Relaxed structures from a DFT study of amorphous Co65Al35; melt-quenched, begun with parallel moments

They can include metastable forms, forms that only their symmetry keeps from distorting, and reference structures, such as a clean host or a free molecule. Many lattices were held, and may come from another functional. Learned potentials proposed many of the starting structures, and made any amorphous part.

A cell of the glass (49 Al and 91 Co atoms, net moment 87.6 μB), relaxed in PBEsol with its volume free:
140
Lattice="11.7364 0 0 0 11.7364 0 0 0 11.7364" pbc="T T T"
Co 6.086 4.289 0.011
Al 8.525 4.453 0.041
Co 0.286 9.973 0.081
Co 10.78 0.334 0.258
Co 9.52 2.218 0.336
Al 0.631 5.206 0.252
Co 8.514 7.921 0.39
Al 3.171 4.198 0.522
Co 3.179 8.121 0.479
Co 9.645 9.982 0.506
Al 3.79 0.26 0.578
Co 10.152 6.239 0.623
Co 0.857 7.48 0.651
Co 1.305 0.327 0.792
Co 7.307 2.237 0.846
Al 7.243 10.213 0.786
Co 6.052 0.469 1.111
Co 10.628 3.959 1.332
Al 7.013 6.249 1.489
Co 4.861 9.912 1.528
Co 8.775 0.319 1.66
Co 2.502 2.089 1.82
Al 4.922 2.652 1.82
Co 2.479 6.038 1.813
Al 2.168 9.941 1.794
Co 11.174 8.63 2.01
Co 4.922 5.2 2.11
Co 1.097 3.927 2.234
Al 4.573 7.68 2.238
Co 7.052 3.985 2.259
Co 6.998 8.455 2.285
Co 11.104 10.963 2.309
Al 11.356 1.681 2.416
Co 11.632 6.104 2.499
Co 9.079 2.587 2.616
Co 9.089 5.046 2.602
Al 9.298 7.381 2.849
Co 9.015 9.854 2.786
Co 1.684 7.846 2.86
Al 4.365 11.653 3.016
Co 1.807 0.264 3.126
Co 3.226 3.977 3.061
Co 6.974 10.949 3.052
Al 6.867 1.587 3.191
Co 10.966 3.944 3.611
Co 9.177 0.321 3.92
Co 6.054 6.883 3.946
Al 5.601 9.402 4.028
Co 3.174 9.694 4.004
Co 3.918 1.968 4.094
Al 3.665 6.097 4.063
Al 0.751 9.866 4.118
Al 1.463 2.653 4.341
Al 5.734 4.186 4.286
Co 11.411 7.627 4.293
Co 8.158 3.772 4.364
Co 1.272 5.327 4.406
Co 11.648 0.416 4.498
Co 7.9 8.477 4.456
Co 10.096 5.728 4.757
Co 10.152 2.285 4.918
Co 10.159 9.964 4.901
Co 5.613 0.207 4.954
Al 1.893 7.72 5.209
Co 3.568 4.039 5.306
Co 4.264 7.998 5.316
Al 7.767 5.943 5.388
Al 7.738 10.627 5.427
Al 2.715 11.696 5.354
Al 7.727 1.728 5.555
Co 11.27 4.043 5.949
Al 9.599 7.829 5.986
Co 5.248 2.197 6.058
Co 5.346 5.971 6.146
Co 4.837 10.162 6.233
Al 9.862 0.335 6.288
Co 2.922 2.091 6.327
Co 2.966 6.054 6.442
Al 6.574 8.137 6.424
Co 0.08 8.746 6.384
Co 0.353 10.979 6.38
Co 8.928 3.934 6.467
Co 0.217 6.26 6.47
Co 2.409 9.634 6.557
Al 0.482 1.811 6.66
Co 6.672 3.922 6.65
Co 1.695 4.08 6.726
Co 6.511 0.237 7.139
Co 9.711 5.861 7.313
Co 4.185 0.377 7.394
Co 10.107 2.398 7.59
Al 4.404 4.253 7.563
Al 4.203 7.972 7.609
Al 9.994 9.833 7.603
Co 1.857 0.252 7.841
Co 7.513 9.916 7.806
Co 7.046 6.021 7.892
Al 1.594 7.605 7.94
Al 7.655 2.163 8.036
Co 11.185 0.224 8.278
Al 11.531 4.466 8.328
Co 8.538 7.804 8.31
Co 10.89 7.651 8.353
Co 8.734 0.032 8.506
Co 5.283 2.175 8.473
Co 5.322 10.166 8.499
Al 2.776 2.438 8.589
Co 2.38 5.387 8.574
Co 0.583 9.812 8.582
Al 3 10.147 8.827
Al 8.731 4.317 8.943
Co 6.229 8.118 8.997
Co 4.808 6.135 9.09
Co 0.46 2.188 9.171
Co 6.288 4.194 9.276
Al 6.518 0.244 9.563
Co 3.973 0.438 9.805
Al 9.955 1.704 9.849
Co 0.341 6.295 9.84
Co 9.569 6.283 9.916
Co 3.962 4.097 10.009
Co 3.999 8.201 10.005
Al 1.094 0.008 10.121
Al 10.37 10.708 10.078
Co 1.498 4.002 10.181
Al 7.947 9.403 10.164
Co 7.688 2.523 10.358
Al 7.169 6.388 10.374
Al 1.545 8.427 10.37
Co 10.669 4.131 10.551
Co 2.545 6.193 10.79
Al 5.328 2.189 10.895
Al 10.673 8.149 10.903
Al 5.046 10.161 10.879
Al 2.618 2.031 11.04
Co 8.394 0.148 11.088
Co 2.685 10.29 11.234
Al 4.72 6.244 11.575
Al 0.248 2.469 11.693
Co 6.088 8.194 11.689

A cell of the glass (49 Al and 91 Co atoms, net moment 81.1 μB), relaxed in PBEsol with its volume free:
140
Lattice="11.7332 0 0 0 11.7332 0 0 0 11.7332" pbc="T T T"
Al 9.79 7.828 0.043
Al 2.085 7.886 0.034
Co 4.545 8.063 0.031
Al 9.425 10.763 0.03
Al 2.988 4.341 0.1
Co 0 6.272 0.174
Al 6.165 9.941 0.241
Co 10.908 2.574 0.317
Al 0.19 0.389 0.373
Al 9.796 4.705 0.608
Co 3.669 10.149 0.837
Co 7.348 4.983 0.925
Co 4.042 2.185 1.047
Co 6.437 1.616 1.107
Co 9.116 1.284 1.177
Co 0.563 4.255 1.217
Co 3.694 6.288 1.248
Co 8.089 9.013 1.333
Co 1.489 10.265 1.398
Co 6.015 6.978 1.531
Co 0.198 8.241 1.652
Al 5.175 4.48 1.943
Co 8.485 6.747 1.897
Co 2.708 0.553 1.997
Co 1.503 6.239 1.958
Co 10.687 10.506 2.054
Al 7.849 3.074 2.236
Co 10.735 6.265 2.238
Al 5.072 11.629 2.188
Al 8.108 11.174 2.295
Al 2.879 8.265 2.412
Co 5.152 9.143 2.358
Al 1.095 2.268 2.481
Co 2.774 4.099 2.488
Co 10.45 3.157 2.561
Al 9.907 8.544 3.102
Co 0.763 11.731 3.132
Al 10.311 0.889 3.284
Co 6.867 5.539 3.331
Al 7.029 8.11 3.348
Co 6.748 1.155 3.435
Al 4.476 2.313 3.354
Al 9.143 4.923 3.417
Co 3.153 10.444 3.383
Co 4.746 6.939 3.514
Al 0.347 4.647 3.559
Al 0.738 9.437 3.678
Co 6.519 10.395 3.88
Al 2.594 5.92 4.115
Co 0.317 7.082 4.06
Co 2.664 0.91 4.347
Co 8.641 2.347 4.375
Co 4.633 4.683 4.364
Co 8.728 7.023 4.462
Co 2.616 8.215 4.746
Co 10.486 10.541 4.719
Co 8.384 11.628 4.73
Al 2.497 3.294 4.789
Al 6.573 3.461 4.809
Al 4.898 0.058 4.95
Co 0.393 2.093 4.934
Al 4.919 8.913 5.036
Al 10.313 3.607 5.304
Co 6.428 6.632 5.268
Al 8.212 9.274 5.478
Al 0.858 11.492 5.486
Co 8.246 4.96 5.624
Co 4.55 2.307 5.741
Co 10.423 8.405 5.678
Co 2.977 10.345 5.704
Al 10.423 6.079 5.828
Co 6.983 1.282 5.862
Co 0.706 4.633 5.864
Co 4.148 6.651 5.891
Al 10.107 1.07 5.956
Co 0.823 9.219 6.073
Al 1.177 6.894 6.292
Co 6.385 10.475 6.424
Al 3.93 4.385 6.711
Al 2.964 0.768 6.797
Co 8.198 7.18 6.844
Co 8.582 2.852 6.961
Co 6.223 5.286 7.045
Co 1.805 2.925 7.113
Co 6.039 8.111 7.137
Co 2.935 8.313 7.056
Co 8.327 11.574 7.172
Co 11.169 2.934 7.329
Al 10.605 10.393 7.348
Co 5.391 0.617 7.414
Co 0.478 0.905 7.498
Al 6.131 2.92 7.457
Al 4.333 10.038 7.783
Co 2.363 5.642 7.875
Co 10.48 7.461 7.93
Co 1.882 10.666 7.91
Al 8.765 5.21 7.987
Co 7.98 9.335 8.01
Al 11.696 5.051 8.1
Co 3.865 2.413 8.205
Al 4.449 6.65 8.239
Co 10.092 1.147 8.29
Al 0.822 8.626 8.335
Al 7.926 1.589 8.984
Co 6.703 6.252 9.001
Co 4.049 0.242 9.245
Al 6.44 11.033 9.246
Co 4.762 4.322 9.281
Co 8.98 11.143 9.329
Al 1.907 1.023 9.35
Al 2.15 3.753 9.367
Co 7.126 3.87 9.353
Co 8.595 7.453 9.354
Co 2.968 8.296 9.446
Co 10.138 9.233 9.548
Al 9.748 3.468 9.638
Co 11.445 11.364 9.555
Co 5.776 1.818 9.659
Co 11.714 2.182 9.657
Al 5.897 8.378 9.664
Co 10.391 5.98 9.938
Al 1.335 6.219 9.861
Co 4.231 10.031 10.338
Co 3.543 6.204 10.401
Co 0.099 8.027 10.401
Al 1.766 10.219 10.365
Co 3.727 2.3 10.526
Co 7.962 9.387 10.504
Co 9.802 1.171 10.645
Co 8.266 5.348 10.57
Co 0.144 4.268 10.675
Co 7.506 0.376 11.168
Al 5.644 5.708 11.155
Co 5.073 0.393 11.412
Co 8.082 2.866 11.421
Co 5.736 3.33 11.442
Co 7.34 7.342 11.424
Co 2.768 0.334 11.493
Co 1.548 2.408 11.632
Co 11.517 9.804 11.609

A cell of the glass (49 Al and 91 Co atoms, net moment 83.3 μB), relaxed in PBEsol with its volume free:
140
Lattice="11.7356 0 0 0 11.7356 0 0 0 11.7356" pbc="T T T"
Co 5.044 2.022 0.039
Co 8.505 5.986 0.021
Co 8.788 10.542 0.038
Co 7.041 0.615 0.125
Co 6.887 3.839 0.101
Al 1.062 5.754 0.132
Co 10.577 4.29 0.15
Co 8.784 2.382 0.28
Co 2.535 3.763 0.407
Al 4.917 11.359 0.441
Co 10.525 0.844 0.519
Co 3.61 5.875 0.511
Al 2.816 1.219 0.557
Co 10.758 6.981 0.58
Co 0.56 2.276 0.688
Al 6.018 5.853 0.754
Co 2.892 10.139 0.778
Co 0.928 11.395 0.871
Al 4.616 8.285 1.036
Co 6.647 9.908 0.951
Al 8.729 8.315 1.091
Al 0.748 8.841 1.095
Al 10.509 10.398 1.624
Co 4.548 3.731 1.749
Al 6.641 2.288 1.819
Al 8.657 4.193 1.787
Al 8.719 0.6 2.005
Co 0.362 4.246 1.983
Co 10.407 2.599 2.101
Co 7.798 6.393 2.246
Co 0.82 6.767 2.243
Co 4.401 1.24 2.375
Co 2.346 2.602 2.454
Al 2.568 5.059 2.517
Co 10.259 5.895 2.545
Co 6.467 8.148 2.478
Co 2.664 8.247 2.496
Co 6.377 11.718 2.483
Co 4.614 6.335 2.585
Co 4.488 10.166 2.593
Co 11.637 0.686 2.701
Co 8.294 10.01 2.733
Co 10.629 8.224 2.754
Co 6.459 4.517 2.907
Al 2.392 11.73 2.975
Co 0.568 10.122 3.301
Co 8.014 2.844 3.844
Co 10.337 4.006 3.92
Co 9.944 11.066 3.914
Al 0.579 2.595 3.984
Co 0.557 5.362 4.018
Co 8.415 5.215 4.089
Al 8.465 7.879 4.065
Al 4.517 8.148 4.065
Al 6.386 9.869 4.127
Al 5.692 2.217 4.216
Al 0.926 7.924 4.335
Al 7.671 0.358 4.427
Al 9.928 1.644 4.411
Al 4.591 4.791 4.352
Co 2.788 6.454 4.441
Co 6.388 6.513 4.387
Co 2.79 9.754 4.382
Co 4.735 11.625 4.446
Co 3.336 1.85 4.494
Co 2.291 3.989 4.707
Co 10.617 9.108 4.888
Al 10.448 6.328 5.133
Al 0.063 0.031 5.166
Co 8.445 9.936 5.391
Co 6.694 4.241 5.5
Al 2.848 11.605 5.901
Co 11.681 4.082 5.958
Co 4.656 6.849 6.046
Co 0.997 9.828 5.999
Al 9.145 3.664 6.054
Co 8.064 6.074 6.145
Co 4.576 9.736 6.125
Co 7.191 1.996 6.159
Co 4.637 3.154 6.157
Co 1.159 6.067 6.188
Co 6.493 11.063 6.255
Al 1.929 2.381 6.418
Co 3.304 4.969 6.413
Al 6.618 8.154 6.379
Co 9.057 0.39 6.457
Co 9.234 8.029 6.537
Al 2.596 8.096 6.457
Co 11.04 1.943 6.556
Co 11.615 7.957 6.689
Co 4.846 0.974 6.845
Co 10.365 10.219 7.004
Co 0.975 0.1 7.342
Co 10.314 5.877 7.486
Al 5.73 5.526 7.705
Al 7.948 9.811 7.776
Co 2.802 10.166 7.804
Co 1.456 4.393 7.906
Co 6.143 3.035 8.009
Co 7.968 4.482 7.972
Co 4.544 8.299 8.013
Co 3.196 6.348 8.106
Al 7.063 0.641 8.163
Co 8.819 2.232 8.193
Co 2.944 0.872 8.278
Al 3.641 3.485 8.32
Al 10.726 3.715 8.291
Al 10.616 0.537 8.438
Co 5.218 10.65 8.411
Co 0.872 2.191 8.5
Al 0.73 6.512 8.52
Al 8.26 6.788 8.461
Al 0.387 9.772 8.581
Co 10.36 8.128 8.68
Co 6.473 8.257 9.094
Al 2.61 8.391 9.38
Co 9.457 10.178 9.426
Al 4.945 1.286 9.539
Co 6.781 5.549 10.018
Al 3.263 11.009 10.037
Co 6.976 2.371 10.065
Co 2.611 5.29 10.05
Al 10.366 6.141 10.11
Co 2.849 2.426 10.227
Al 8.779 3.953 10.199
Al 4.672 6.818 10.154
Al 8.799 0.736 10.277
Al 1.058 0.769 10.306
Co 10.669 2.238 10.31
Al 0.795 3.704 10.34
Al 6.904 10.319 10.283
Co 8.614 8.124 10.38
Co 0.561 7.655 10.484
Co 4.702 9.234 10.57
Al 4.737 4.106 10.714
Co 1.285 9.936 10.748
Co 10.974 11.174 10.671
Co 10.617 8.995 11.1
Co 6.655 7.869 11.452
Co 2.585 7.801 11.652
